Relaxed point defects in Li2Zn2W2O9 (P-3c1)

Each is one defect in a periodic cell, named by the atoms that it adds and removes. Nearby atoms may have rearranged, and its site needn't be the most stable one. Unless it was free, the lattice is the bulk crystal's, which may come from another functional.

One O vacancy (Li16O71W16Zn16, charge +2), relaxed in r2SCAN:
119
Lattice="10.2738 0 0 5.1369 8.8974 0 0 0 14.131" pbc="T T T"
Li 10.256 3.035 0.137
Li 12.79 7.386 0.067
Li 5.15 2.982 0.16
Li 7.712 7.419 0.165
O 8.569 0.127 1.063
O 3.485 0.114 1.244
O 3.326 3.058 1.177
O 11.222 4.578 1.214
O 8.658 5.791 1.248
O 3.49 5.888 1.208
O 10.982 7.41 1.219
O 6.031 1.336 1.262
O 8.429 2.942 1.33
O 6.098 4.583 1.263
O 5.852 7.45 1.347
O 0.97 1.3 1.448
W 12.86 4.53 1.931
W 15.235 8.893 1.918
W 7.727 4.466 2.003
W 10.26 8.852 1.972
Zn 2.704 1.643 2.496
Zn 7.591 1.539 2.698
Zn 5.207 5.905 2.753
Zn 10.252 5.907 2.759
O 9.644 1.17 3.539
O 4.385 1.26 3.533
O 1.895 3.194 3.501
O 4.032 4.488 3.493
O 12.102 5.706 3.491
O 9.525 7.638 3.531
O 4.546 7.723 3.525
O 11.744 8.895 3.535
O 6.965 3.195 3.574
O 9.169 4.405 3.569
O 7.034 5.708 3.564
Zn 5.114 2.989 4.306
Zn 10.339 2.98 4.307
Zn 12.72 7.357 4.38
Zn 7.839 7.256 4.571
W 5.122 0.045 5.093
W 2.585 4.43 5.06
W 7.722 4.367 5.134
W 15.236 8.896 5.144
O 6.102 7.593 5.631
O 10.995 1.442 5.701
O 13.563 5.955 5.734
O 5.843 1.486 5.849
O 3.519 3.105 5.813
O 11.232 4.314 5.803
O 11.162 7.56 5.809
O 8.616 8.782 5.815
O 8.628 3.008 5.853
O 6.085 4.319 5.852
O 8.461 5.838 5.888
O 13.705 8.767 5.998
Li 2.576 1.479 6.898
Li 5.119 5.865 6.925
Li 10.283 5.915 6.907
Li 7.653 1.511 6.998
Li 5.131 2.972 7.34
Li 10.252 2.981 7.371
Li 12.814 7.415 7.402
Li 7.749 7.411 7.486
O 1.635 0.115 8.284
O 6.772 0.123 8.319
O 4.211 1.352 8.295
O 9.369 1.357 8.31
O 1.85 2.971 8.276
O 6.984 2.975 8.322
O 4.198 4.564 8.283
O 9.336 4.557 8.327
O 6.787 5.808 8.318
O 11.924 5.801 8.281
O 4.439 7.423 8.287
O 9.568 7.419 8.312
W 5.135 0.008 9.043
W 2.565 4.442 9.019
W 5.145 8.894 9.041
W 7.701 4.447 9.06
Zn 2.57 1.486 9.844
Zn 7.706 1.483 9.885
Zn 5.137 5.93 9.866
Zn 10.269 5.931 9.857
O 3.687 0.001 10.597
O 8.834 0.001 10.597
O 0.731 1.252 10.598
O 5.853 1.255 10.595
O 3.292 3.195 10.58
O 8.427 3.191 10.618
O 11.396 4.447 10.58
O 6.259 4.451 10.616
O 8.427 5.7 10.615
O 13.562 5.703 10.577
O 5.871 7.644 10.597
O 10.993 7.641 10.599
Zn 5.133 2.967 11.34
Zn 10.275 2.967 11.33
Zn 12.844 7.415 11.31
Zn 7.708 7.411 11.351
W 12.838 4.45 12.136
W 0.009 0.003 12.153
W 7.702 4.454 12.177
W 10.273 8.889 12.151
O 4.432 1.479 12.88
O 9.576 1.474 12.907
O 6.788 3.096 12.917
O 11.924 3.089 12.879
O 4.199 4.34 12.87
O 9.335 4.333 12.913
O 6.986 5.926 12.916
O 12.12 5.922 12.871
O 9.348 7.546 12.9
O 14.506 7.54 12.883
O 6.772 8.783 12.911
O 11.909 8.773 12.877
Li 2.616 1.486 13.707
Li 7.679 1.48 13.795
Li 5.115 5.919 13.826
Li 10.267 5.927 13.856

One O vacancy (Li16O71W16Zn16, charge +1, atomic moments summing to 0.7 μB), loosely relaxed in r2SCAN:
119
Lattice="10.2738 0 0 5.1369 8.8974 0 0 0 14.131" pbc="T T T"
Li 12.818 7.401 0.144
Li 5.148 2.973 0.201
Li 10.257 3.028 0.178
Li 7.712 7.424 0.209
O 3.48 0.124 1.245
O 8.606 0.114 1.194
O 3.307 3.024 1.211
O 6.078 4.58 1.249
O 11.217 4.576 1.213
O 8.639 5.796 1.248
O 3.489 5.852 1.211
O 10.975 7.419 1.223
O 6.035 1.347 1.253
O 8.414 2.963 1.281
O 0.965 1.353 1.389
O 5.909 7.45 1.374
W 12.849 4.501 1.947
W 10.2 0.009 1.993
W 7.708 4.459 1.991
W 10.258 8.874 1.971
Zn 2.625 1.574 2.59
Zn 7.642 1.508 2.741
Zn 5.175 5.925 2.776
Zn 10.244 5.924 2.779
O 9.526 1.237 3.534
O 4.365 1.257 3.536
O 1.867 3.198 3.509
O 4.018 4.477 3.511
O 12.096 5.707 3.508
O 9.503 7.641 3.528
O 14.677 7.659 3.529
O 11.694 8.895 3.533
O 6.957 3.194 3.558
O 9.155 4.417 3.553
O 7.005 5.701 3.557
Zn 5.104 2.972 4.287
Zn 10.309 2.968 4.287
Zn 12.788 7.39 4.328
Zn 7.766 7.322 4.477
W 5.124 0.023 5.094
W 2.568 4.438 5.074
W 7.71 4.396 5.118
W 15.342 8.889 5.07
O 11.046 1.449 5.69
O 6.106 7.545 5.673
O 5.839 1.477 5.845
O 8.626 3.044 5.849
O 3.502 3.1 5.813
O 11.214 4.318 5.818
O 13.549 5.932 5.785
O 11.171 7.548 5.811
O 8.618 8.773 5.817
O 6.079 4.321 5.854
O 8.444 5.872 5.856
O 13.744 8.778 5.865
Li 2.576 1.474 6.854
Li 7.682 1.494 6.92
Li 5.12 5.87 6.886
Li 10.283 5.924 6.865
Li 5.137 2.967 7.293
Li 10.26 2.985 7.316
Li 12.834 7.419 7.325
Li 7.742 7.406 7.408
O 1.641 0.111 8.287
O 6.779 0.116 8.305
O 4.219 1.352 8.299
O 9.374 1.357 8.3
O 1.856 2.972 8.281
O 6.997 2.969 8.318
O 4.206 4.566 8.288
O 9.341 4.562 8.319
O 6.791 5.806 8.319
O 11.93 5.804 8.29
O 4.437 7.427 8.281
O 9.568 7.42 8.312
W 5.143 0.004 9.038
W 2.571 4.443 9.02
W 5.147 8.894 9.033
W 7.708 4.444 9.053
Zn 2.574 1.482 9.836
Zn 5.144 5.929 9.849
Zn 10.274 5.931 9.842
Zn 7.711 1.483 9.863
O 3.694 0 10.597
O 8.837 0 10.596
O 0.733 1.252 10.599
O 5.862 1.253 10.595
O 3.297 3.194 10.583
O 8.436 3.191 10.613
O 6.264 4.447 10.611
O 11.401 4.45 10.584
O 3.297 5.703 10.583
O 8.432 5.7 10.613
O 5.872 7.642 10.596
O 11.001 7.641 10.6
Zn 10.282 2.967 11.347
Zn 12.849 7.413 11.332
Zn 5.138 2.965 11.355
Zn 7.712 7.414 11.359
W 2.571 4.452 12.143
W 0.011 0.002 12.16
W 7.708 4.452 12.176
W 10.28 8.892 12.157
O 4.43 1.477 12.88
O 9.573 1.47 12.91
O 6.793 3.092 12.908
O 11.927 3.091 12.878
O 4.203 4.334 12.877
O 9.342 4.33 12.91
O 6.992 5.924 12.912
O 12.132 5.928 12.876
O 9.356 7.545 12.898
O 14.51 7.539 12.894
O 6.777 8.785 12.908
O 11.914 8.78 12.89
Li 2.606 1.491 13.788
Li 7.697 1.475 13.872
Li 5.123 5.916 13.881
Li 10.273 5.931 13.903

One Li vacancy (Li15O72W16Zn16, charge -1), loosely relaxed in r2SCAN:
119
Lattice="10.2738 0 0 5.1369 8.8974 0 0 0 14.131" pbc="T T T"
Li 5.139 2.966 0.212
Li 7.706 7.41 0.217
Li 12.846 7.415 0.213
O 3.507 0.089 1.234
O 8.659 0.125 1.209
O 6.031 1.367 1.235
O 3.267 2.986 1.212
O 8.62 5.786 1.213
O 11.013 7.44 1.236
O 1.003 1.284 1.286
O 8.321 2.937 1.288
O 6.049 4.571 1.253
O 11.228 4.674 1.287
O 3.505 5.819 1.253
O 5.856 7.399 1.254
W 7.695 4.448 1.976
W 2.573 4.458 1.976
W 5.143 8.887 1.98
W 10.273 8.897 1.967
Zn 5.137 5.932 2.748
Zn 2.555 1.481 2.755
Zn 7.71 1.493 2.755
Zn 10.28 5.919 2.756
O 6.586 0.02 3.534
O 4.392 1.249 3.534
O 9.555 1.25 3.53
O 12.121 3.204 3.531
O 9.143 4.444 3.533
O 4.016 4.455 3.543
O 6.973 5.702 3.544
O 4.417 7.638 3.543
O 9.568 7.628 3.534
O 6.961 3.197 3.571
O 12.13 5.721 3.572
O 6.593 8.877 3.571
Zn 5.116 2.957 4.291
Zn 10.274 2.965 4.26
Zn 7.724 7.401 4.292
Zn 12.845 7.436 4.292
W 5.135 0 5.09
W 7.691 4.442 5.1
W 12.843 4.464 5.101
W 5.151 8.888 5.098
O 5.848 1.471 5.83
O 10.986 1.474 5.829
O 3.491 3.09 5.813
O 8.625 3.092 5.829
O 11.208 4.33 5.831
O 8.42 5.925 5.816
O 11.192 7.543 5.828
O 8.642 8.778 5.829
O 13.773 8.776 5.812
O 6.073 4.337 5.864
O 13.563 5.917 5.863
O 6.049 7.537 5.861
Li 2.568 1.484 6.858
Li 7.708 1.479 6.857
Li 5.136 5.931 6.871
Li 10.27 5.929 6.858
Li 5.135 2.974 7.278
Li 10.274 2.965 7.253
Li 7.7 7.407 7.278
Li 12.851 7.411 7.277
O 1.64 0.119 8.293
O 6.769 0.112 8.297
O 4.223 1.356 8.301
O 9.353 1.358 8.274
O 1.853 2.971 8.27
O 6.992 2.968 8.295
O 4.194 4.571 8.299
O 9.342 4.565 8.273
O 6.785 5.793 8.302
O 11.918 5.806 8.298
O 4.431 7.426 8.295
O 9.557 7.426 8.297
W 10.276 0.014 9.02
W 7.72 4.437 9.026
W 12.827 4.438 9.026
W 10.275 8.895 9.034
Zn 5.138 5.929 9.807
Zn 2.56 1.486 9.863
Zn 7.716 1.487 9.862
Zn 10.274 5.917 9.863
O 3.691 0.003 10.594
O 5.866 1.249 10.594
O 10.983 1.25 10.576
O 3.319 3.192 10.562
O 8.44 3.204 10.578
O 6.254 4.447 10.584
O 11.403 4.434 10.576
O 3.296 5.706 10.583
O 8.415 5.721 10.564
O 5.865 7.634 10.581
O 10.996 7.636 10.593
O 13.955 8.874 10.56
Zn 5.145 2.958 11.364
Zn 7.708 7.421 11.366
Zn 12.836 7.411 11.365
Zn 10.275 2.965 11.538
W 2.598 4.459 12.132
W 7.682 4.462 12.136
W 5.134 8.866 12.135
W 10.275 8.895 12.163
O 9.514 1.434 12.804
O 11.98 3.07 12.804
O 9.33 4.388 12.808
O 4.42 1.472 12.885
O 6.796 3.09 12.888
O 4.228 4.334 12.88
O 6.971 5.937 12.878
O 12.126 5.912 12.885
O 9.358 7.536 12.886
O 14.487 7.513 12.876
O 6.767 8.783 12.885
O 11.911 8.779 12.887
Li 2.454 1.548 13.932
Li 7.819 1.544 13.93
Li 10.273 5.796 13.933
Li 5.135 5.929 13.931

One Zn vacancy (Li16O72W16Zn15, charge -2), loosely relaxed in r2SCAN:
119
Lattice="10.2738 0 0 5.1369 8.8974 0 0 0 14.131" pbc="T T T"
Li 5.142 2.975 0.271
Li 10.275 2.967 0.332
Li 7.695 7.414 0.271
Li 12.847 7.407 0.268
O 3.511 0.104 1.235
O 8.639 0.129 1.191
O 0.925 1.357 1.242
O 6.039 1.358 1.238
O 3.274 2.968 1.198
O 8.418 2.969 1.245
O 6.08 4.552 1.217
O 11.206 4.575 1.242
O 3.471 5.806 1.215
O 8.635 5.8 1.198
O 5.86 7.437 1.216
O 10.998 7.438 1.236
W 5.136 0 1.987
W 2.579 4.436 1.974
W 7.713 4.465 1.976
W 15.392 8.896 1.971
Zn 2.533 1.518 2.849
Zn 7.752 1.496 2.848
Zn 5.137 5.933 2.853
Zn 10.259 5.882 2.853
O 1.474 0.013 3.52
O 9.574 1.181 3.524
O 4.412 1.269 3.543
O 6.981 3.163 3.523
O 1.901 3.254 3.528
O 4.032 4.462 3.476
O 9.076 4.463 3.529
O 6.963 5.712 3.477
O 12.091 5.721 3.523
O 4.415 7.625 3.474
O 9.539 7.637 3.542
O 11.731 8.89 3.543
Zn 5.13 3.026 4.287
Zn 7.658 7.381 4.289
Zn 12.897 7.391 4.289
W 5.137 0.001 5.097
W 10.284 0.141 5.067
W 7.822 4.371 5.069
W 12.718 4.388 5.069
O 6.1 4.32 5.714
O 13.534 5.905 5.714
O 6.049 7.57 5.71
O 3.459 3.092 5.821
O 8.435 5.897 5.825
O 11.179 7.545 5.85
O 13.791 8.807 5.82
O 5.855 1.459 5.853
O 8.65 8.788 5.851
O 11.048 1.437 5.972
O 8.565 3.06 5.974
O 11.213 4.399 5.977
Li 5.137 5.932 6.548
Li 2.589 1.497 6.835
Li 7.707 1.458 6.834
Li 10.251 5.939 6.837
Li 10.275 2.964 7.067
Li 5.163 3.004 7.176
Li 7.664 7.417 7.176
Li 12.863 7.375 7.176
O 1.644 0.104 8.328
O 6.774 0.114 8.309
O 4.225 1.36 8.311
O 9.349 1.352 8.334
O 1.867 2.968 8.335
O 6.978 2.974 8.329
O 4.207 4.564 8.293
O 9.34 4.581 8.336
O 6.789 5.809 8.296
O 11.932 5.818 8.331
O 4.419 7.424 8.29
O 9.557 7.427 8.308
W 5.139 0 9.04
W 2.58 4.452 9.04
W 7.699 4.455 9.042
W 5.137 8.888 9.038
Zn 2.565 1.484 9.819
Zn 7.71 1.486 9.82
Zn 5.138 5.931 9.767
Zn 10.275 5.926 9.82
O 3.689 0.003 10.601
O 0.723 1.253 10.606
O 5.864 1.255 10.602
O 3.303 3.191 10.605
O 8.432 3.194 10.608
O 11.398 4.448 10.607
O 6.256 4.459 10.599
O 3.303 5.701 10.599
O 8.427 5.709 10.607
O 5.856 7.633 10.597
O 10.999 7.637 10.601
O 13.961 8.892 10.602
Zn 5.143 2.969 11.38
Zn 10.275 2.966 11.378
Zn 7.702 7.418 11.378
Zn 12.844 7.41 11.377
W 5.138 -0.001 12.161
W 2.572 4.446 12.161
W 7.707 4.452 12.162
W 5.136 8.896 12.159
O 4.422 1.474 12.89
O 9.558 1.472 12.889
O 6.783 3.091 12.883
O 11.925 3.093 12.893
O 4.206 4.331 12.893
O 9.338 4.332 12.896
O 6.989 5.925 12.891
O 12.129 5.926 12.883
O 9.356 7.54 12.891
O 14.49 7.538 12.888
O 6.774 8.777 12.885
O 11.908 8.78 12.892
Li 2.56 1.482 14.006
Li 7.709 1.49 14.006
Li 5.137 5.932 14.011
Li 10.278 5.925 14.009

One interstitial O atom (Li16O73W16Zn16, charge -2), loosely relaxed in r2SCAN:
121
Lattice="10.2738 0 0 5.1369 8.8974 0 0 0 14.131" pbc="T T T"
O 5.658 0.07 0.08
Li 5.186 2.951 0.202
Li 10.234 2.967 0.184
Li 7.681 7.495 0.212
Li 12.601 7.441 0.264
O 8.509 5.87 1.132
O 8.56 0.147 1.224
O 11.19 4.468 1.166
O 0.839 1.369 1.251
O 3.32 3.011 1.347
O 8.436 3.049 1.258
O 3.43 5.822 1.267
O 5.78 7.449 1.262
O 3.389 0.131 1.364
O 6.037 4.555 1.408
O 10.947 7.178 1.568
O 5.928 1.73 1.7
W 10.258 8.877 1.898
W 10.187 0.026 1.987
W 7.771 4.527 2.007
W 12.749 4.486 1.997
Zn 2.503 1.446 2.758
Zn 7.669 1.515 2.8
Zn 5.11 5.977 2.799
Zn 5.154 2.945 3.121
Zn 10.295 6.034 3.075
O 6.532 0.012 3.521
O 9.497 1.295 3.548
O 9.173 4.52 3.503
O 9.453 7.72 3.541
O 14.598 7.666 3.548
O 6.494 8.893 3.549
O 4.332 1.229 3.595
O 1.842 3.168 3.558
O 7.033 3.266 3.628
O 4.036 4.439 3.578
O 6.955 5.749 3.587
O 12.161 5.664 3.561
Zn 10.252 3.019 4.349
Zn 12.763 7.424 4.353
Zn 7.685 7.457 4.354
W 10.233 0.016 5.104
W 5.099 0.106 5.101
W 2.661 4.375 5.131
W 7.6 4.47 5.149
O 11.151 7.541 5.736
O 10.953 1.485 5.833
O 8.624 3.148 5.833
O 11.238 4.336 5.791
O 8.418 5.961 5.801
O 6.016 7.565 5.847
O 13.582 5.886 5.861
O 8.627 8.82 5.895
O 13.739 8.788 5.852
O 5.893 1.431 5.957
O 3.449 3.055 5.989
O 6.089 4.422 6.039
Li 10.274 5.966 6.76
Li 2.589 1.466 6.945
Li 7.693 1.511 6.92
Li 5.108 5.961 6.929
Li 5.139 2.955 7.159
Li 10.291 3.018 7.247
Li 7.76 7.429 7.295
Li 12.822 7.45 7.308
O 9.432 1.384 8.241
O 1.704 0.128 8.297
O 1.83 3.039 8.287
O 7.01 2.966 8.34
O 9.343 4.572 8.306
O 11.93 5.865 8.344
O 4.469 7.457 8.319
O 9.553 7.451 8.327
O 6.789 0.125 8.393
O 4.214 1.385 8.381
O 4.199 4.621 8.36
O 6.801 5.811 8.373
W 0.061 0.055 9.013
W 5.13 0.015 9.108
W 7.725 4.435 9.069
W 12.827 4.473 9.057
Zn 10.253 5.967 9.844
Zn 5.169 5.961 9.861
Zn 2.648 1.509 9.957
Zn 7.69 1.461 9.954
O 8.949 0.036 10.543
O 0.793 1.299 10.572
O 5.855 1.279 10.628
O 8.442 3.177 10.622
O 3.277 3.276 10.599
O 6.249 4.432 10.641
O 11.39 4.51 10.62
O 8.425 5.672 10.622
O 13.577 5.771 10.645
O 10.953 7.649 10.629
O 5.952 7.66 10.609
O 3.738 0.036 10.666
Zn 12.862 7.481 11.204
Zn 5.097 2.966 11.366
Zn 10.298 2.984 11.382
Zn 7.796 7.426 11.383
W 5.202 8.892 12.148
W 7.686 4.45 12.193
W 12.834 4.535 12.196
W 5.233 0.034 12.324
O 12.229 8.854 12.455
O 4.355 1.603 12.746
O 9.33 7.49 12.793
O 9.604 1.487 12.855
O 11.942 3.126 12.876
O 9.333 4.338 12.902
O 4.186 4.405 12.938
O 6.96 5.905 12.933
O 14.609 7.546 12.907
O 6.82 8.837 12.921
O 6.809 3.083 12.955
O 12.089 5.946 12.987
Li 7.721 1.357 13.775
Li 2.625 1.536 13.842
Li 5.095 5.972 13.974
Li 10.186 5.966 14.017

One interstitial O atom (Li16O73W16Zn16, charge -1, atomic moments summing to 0.9 μB), loosely relaxed in r2SCAN:
121
Lattice="10.2738 0 0 5.1369 8.8974 0 0 0 14.131" pbc="T T T"
O 5.708 0.082 0.164
Li 5.167 3.012 0.162
Li 10.241 2.965 0.19
Li 12.703 7.422 0.249
Li 7.649 7.477 0.215
O 8.501 5.856 1.126
O 8.556 0.155 1.238
O 11.173 4.493 1.174
O 0.841 1.372 1.255
O 8.41 3.026 1.255
O 3.425 5.833 1.263
O 5.778 7.449 1.262
O 3.37 0.136 1.37
O 3.303 3.019 1.355
O 6.018 4.54 1.406
O 10.9 7.213 1.506
O 5.855 1.725 1.658
W 10.19 0.026 1.99
W 7.755 4.516 2
W 12.74 4.503 1.995
W 10.195 8.889 1.977
Zn 2.464 1.477 2.783
Zn 7.673 1.51 2.784
Zn 5.102 5.987 2.798
Zn 10.278 6.013 3.038
Zn 5.13 2.968 3.092
O 6.518 0.03 3.528
O 9.154 4.51 3.491
O 12.136 5.696 3.543
O 9.454 7.702 3.53
O 14.598 7.674 3.548
O 4.317 1.24 3.593
O 9.503 1.296 3.551
O 7.006 3.244 3.613
O 12.097 3.196 3.56
O 4.014 4.454 3.575
O 6.946 5.74 3.575
O 6.499 8.892 3.55
Zn 10.236 3.022 4.364
Zn 12.774 7.427 4.373
Zn 7.675 7.451 4.374
W 10.23 0.023 5.108
W 5.111 0.116 5.121
W 2.644 4.384 5.132
W 7.583 4.465 5.138
O 11.147 7.551 5.746
O 10.948 1.492 5.839
O 8.608 3.143 5.82
O 11.221 4.348 5.789
O 8.404 5.955 5.788
O 6.016 7.57 5.847
O 13.564 5.902 5.851
O 8.622 8.825 5.871
O 13.734 8.791 5.851
O 5.881 1.442 5.981
O 3.431 3.07 5.992
O 6.075 4.42 6.029
Li 10.267 5.956 6.762
Li 2.577 1.475 6.946
Li 7.709 1.52 6.919
Li 5.103 5.964 6.924
Li 5.133 2.972 7.179
Li 10.293 3.017 7.263
Li 7.739 7.423 7.302
Li 12.835 7.445 7.32
O 1.699 0.131 8.301
O 9.421 1.386 8.257
O 1.837 3.029 8.299
O 7.02 2.97 8.343
O 9.353 4.58 8.305
O 4.465 7.457 8.323
O 9.55 7.453 8.319
O 6.79 0.123 8.372
O 4.212 1.382 8.396
O 4.207 4.614 8.359
O 6.805 5.815 8.364
O 11.936 5.855 8.354
W 0.057 0.052 9.02
W 5.142 0.007 9.094
W 7.732 4.446 9.065
W 12.839 4.464 9.065
Zn 10.271 5.945 9.828
Zn 2.648 1.502 9.93
Zn 7.708 1.482 9.913
Zn 5.173 5.954 9.85
O 8.936 0.041 10.556
O 0.799 1.287 10.58
O 5.874 1.273 10.629
O 8.457 3.189 10.621
O 3.297 3.255 10.609
O 6.268 4.439 10.636
O 11.41 4.496 10.632
O 8.442 5.685 10.621
O 13.591 5.755 10.649
O 10.967 7.642 10.609
O 5.943 7.658 10.609
O 3.75 0.03 10.687
Zn 12.877 7.472 11.186
Zn 5.121 2.971 11.358
Zn 10.312 2.974 11.38
Zn 7.792 7.419 11.384
W 7.705 4.449 12.186
W 12.848 4.52 12.201
W 5.212 8.885 12.151
W 5.24 0.022 12.265
O 12.203 8.804 12.498
O 4.428 1.574 12.811
O 9.39 7.502 12.832
O 9.613 1.479 12.86
O 6.82 3.086 12.947
O 11.957 3.114 12.89
O 9.348 4.333 12.904
O 4.207 4.384 12.937
O 6.985 5.916 12.92
O 14.605 7.547 12.911
O 6.834 8.819 12.923
O 12.11 5.932 12.992
Li 7.783 1.385 13.76
Li 2.606 1.541 13.854
Li 10.2 5.918 13.986
Li 5.103 5.966 13.955

One interstitial Li atom (Li17O72W16Zn16, charge +1), loosely relaxed in r2SCAN:
121
Lattice="10.2738 0 0 5.1369 8.8974 0 0 0 14.131" pbc="T T T"
Li 10.279 2.945 0.181
Li 7.686 7.419 0.18
Li 12.856 7.426 0.179
O 3.499 0.106 1.245
O 8.637 0.136 1.243
O 0.939 1.346 1.245
O 11.214 4.548 1.207
O 8.608 5.806 1.209
O 5.834 7.406 1.247
O 10.998 7.43 1.21
O 6 1.413 1.276
O 3.366 2.992 1.274
O 8.435 2.973 1.251
O 6.047 4.478 1.27
O 3.481 5.814 1.251
W 7.723 4.451 1.965
W 12.829 4.461 1.966
W 5.136 8.895 1.971
W 10.267 8.875 1.965
Li 5.139 2.962 2.24
Zn 2.564 1.471 2.809
Zn 7.713 1.481 2.807
Zn 5.13 5.937 2.809
Zn 10.272 5.93 2.771
O 4.443 1.322 3.523
O 9.549 1.253 3.536
O 6.907 3.186 3.523
O 12.111 3.199 3.525
O 4.058 4.386 3.525
O 9.142 4.437 3.511
O 6.989 5.707 3.524
O 12.127 5.698 3.512
O 14.685 7.645 3.537
O 9.547 7.655 3.51
O 6.58 8.893 3.536
O 11.718 8.883 3.526
Zn 10.268 2.954 4.304
Zn 7.699 7.421 4.307
Zn 12.852 7.412 4.306
Zn 5.135 2.965 4.666
W 12.826 4.439 5.082
W 7.703 4.463 5.08
W 10.286 8.888 5.081
W 15.409 8.896 5.1
O 10.984 1.477 5.828
O 8.618 3.094 5.79
O 11.199 4.343 5.814
O 8.434 5.919 5.813
O 13.553 5.916 5.79
O 6.06 7.539 5.826
O 11.182 7.526 5.812
O 8.642 8.779 5.789
O 13.773 8.773 5.83
O 5.864 1.447 5.869
O 3.456 3.09 5.867
O 6.084 4.355 5.867
Li 2.552 1.474 6.885
Li 7.717 1.472 6.886
Li 5.137 5.946 6.885
Li 10.271 5.93 6.883
Li 10.276 2.956 7.303
Li 7.694 7.414 7.303
Li 12.849 7.422 7.304
Li 5.136 2.963 7.476
O 1.632 0.118 8.298
O 6.768 0.105 8.298
O 4.217 1.352 8.311
O 9.353 1.354 8.301
O 1.843 2.981 8.298
O 6.993 2.975 8.309
O 4.199 4.566 8.308
O 9.347 4.565 8.291
O 6.797 5.809 8.301
O 11.92 5.811 8.291
O 4.424 7.422 8.299
O 9.553 7.417 8.289
W 7.717 4.453 9.031
W 12.83 4.454 9.032
W 5.136 8.896 9.036
W 10.273 8.882 9.033
Zn 2.564 1.477 9.839
Zn 7.711 1.48 9.84
Zn 5.133 5.936 9.84
Zn 10.273 5.929 9.844
O 5.867 1.247 10.586
O 0.722 1.252 10.596
O 3.285 3.188 10.586
O 8.433 3.195 10.587
O 11.394 4.448 10.593
O 6.26 4.457 10.586
O 8.428 5.702 10.594
O 13.56 5.703 10.587
O 5.862 7.641 10.596
O 10.998 7.639 10.593
O 8.827 8.893 10.587
O 13.964 8.896 10.596
Zn 5.138 2.965 11.237
Zn 10.273 2.964 11.347
Zn 7.705 7.415 11.347
Zn 12.843 7.414 11.346
W 5.135 0.001 12.147
W 2.571 4.449 12.146
W 7.706 4.445 12.15
W 5.136 8.896 12.154
O 4.406 1.476 12.869
O 9.571 1.478 12.89
O 6.793 3.075 12.868
O 11.94 3.092 12.895
O 4.212 4.345 12.87
O 9.339 4.327 12.885
O 6.983 5.907 12.896
O 12.127 5.922 12.882
O 9.352 7.542 12.882
O 14.48 7.548 12.891
O 6.768 8.764 12.894
O 11.898 8.791 12.897
Li 2.552 1.463 13.897
Li 7.727 1.478 13.893
Li 10.275 5.931 13.865
Li 5.128 5.955 13.899
Li 5.138 2.973 13.98

One interstitial Zn atom (Li16O72W16Zn17, charge +2), relaxed in r2SCAN:
121
Lattice="10.2738 0 0 5.1369 8.8974 0 0 0 14.131" pbc="T T T"
Zn 2.57 1.484 0.148
Li 10.183 3.01 0.233
Li 7.712 7.311 0.241
Li 5.237 3.026 0.256
Li 12.843 7.416 0.334
O 3.511 0.04 1.167
O 0.848 1.39 1.169
O 3.349 3.012 1.181
O 8.633 0.103 1.303
O 6.033 1.342 1.278
O 8.396 2.966 1.261
O 11.236 4.547 1.269
O 6.08 4.596 1.263
O 3.48 5.815 1.305
O 8.65 5.787 1.26
O 11.008 7.424 1.312
O 5.853 7.453 1.269
W 10.29 0.035 1.999
W 2.59 4.416 2.003
W 7.71 4.449 2.007
W 10.235 8.893 2.003
Zn 7.701 1.48 2.786
Zn 5.138 5.932 2.783
Zn 10.277 5.931 2.783
O 4.454 1.281 3.546
O 6.583 8.854 3.543
O 6.587 0.003 3.59
O 9.551 1.242 3.555
Zn 2.57 1.482 3.641
O 6.997 3.192 3.56
O 12.082 3.218 3.553
O 4.003 4.452 3.559
O 9.152 4.46 3.56
O 6.975 5.698 3.562
O 12.109 5.703 3.583
O 4.421 7.636 3.584
O 9.559 7.655 3.557
Zn 12.846 7.412 4.227
Zn 5.163 3.003 4.335
Zn 10.232 2.967 4.34
Zn 7.722 7.38 4.341
W 7.706 4.451 5.119
W 12.825 4.511 5.13
W 10.337 8.882 5.13
W 15.364 8.852 5.125
O 11.037 1.455 5.751
O 3.451 3.067 5.763
O 8.63 8.835 5.75
O 5.872 1.466 5.873
O 8.639 3.1 5.854
O 6.072 4.317 5.856
O 11.207 4.355 5.875
O 8.408 5.931 5.86
O 13.574 5.932 5.905
O 6.038 7.528 5.868
O 11.179 7.523 5.918
O 13.765 8.799 5.911
Li 2.569 1.482 6.719
Li 7.706 1.509 6.874
Li 5.152 5.92 6.879
Li 10.248 5.926 6.882
Li 5.164 2.961 7.282
Li 10.258 2.998 7.296
Li 7.687 7.381 7.294
Li 12.84 7.415 7.292
O 1.619 0.083 8.271
O 4.25 1.357 8.273
O 1.831 3 8.274
O 6.993 2.965 8.325
O 9.34 4.569 8.332
O 6.775 5.802 8.325
O 9.551 7.433 8.348
O 6.776 0.104 8.379
O 9.37 1.352 8.357
O 4.19 4.555 8.351
O 11.923 5.814 8.38
O 4.408 7.418 8.374
W 5.134 0.002 9.076
W 7.699 4.446 9.053
W 12.834 4.444 9.078
W 5.142 8.888 9.077
Zn 2.569 1.481 9.444
Zn 7.691 1.482 9.85
Zn 5.141 5.934 9.857
Zn 10.273 5.916 9.856
O 8.838 0.013 10.649
O 3.637 0.059 10.617
O 0.805 1.262 10.62
O 3.262 3.115 10.621
O 8.406 3.183 10.618
O 6.26 4.463 10.615
O 3.293 5.682 10.65
O 8.439 5.683 10.616
O 10.977 7.641 10.649
O 5.848 1.249 10.653
O 11.398 4.437 10.654
O 5.863 7.646 10.652
Zn 5.142 2.99 11.329
Zn 10.242 2.952 11.309
Zn 7.725 7.388 11.328
Zn 12.84 7.412 11.367
Li 2.557 1.472 11.805
W 7.704 4.443 12.182
W 2.576 4.459 12.189
W 10.281 8.878 12.186
W 15.388 8.895 12.186
O 1.665 0.021 12.905
O 4.278 1.43 12.902
O 9.535 1.48 12.876
O 1.757 2.986 12.911
O 6.758 3.099 12.91
O 4.217 4.348 12.882
O 9.34 4.303 12.911
O 7.008 5.937 12.902
O 9.356 7.515 12.878
O 12.119 5.893 12.954
O 14.511 7.551 12.96
O 11.882 8.791 12.961
Li 7.698 1.481 13.962
Li 5.147 5.934 13.959
Li 10.266 5.918 13.958
